Relaxed crystal structures

La2Cr2Co12Si3 (R-3m), relaxed in r2SCAN:
{"group": "R-3m", "cell": {"a": 8.442, "c": 12.045}, "sites": [["La", "6c", 0, 0, 0.3434], ["Cr", "6c", 0, 0, 0.0805], ["Si", "9d", 0.5, 0, 0.5], ["Co", "18f", 0.2896, 0, 0], ["Co", "18h", 0.1653, 0.8347, 0.1761]]}
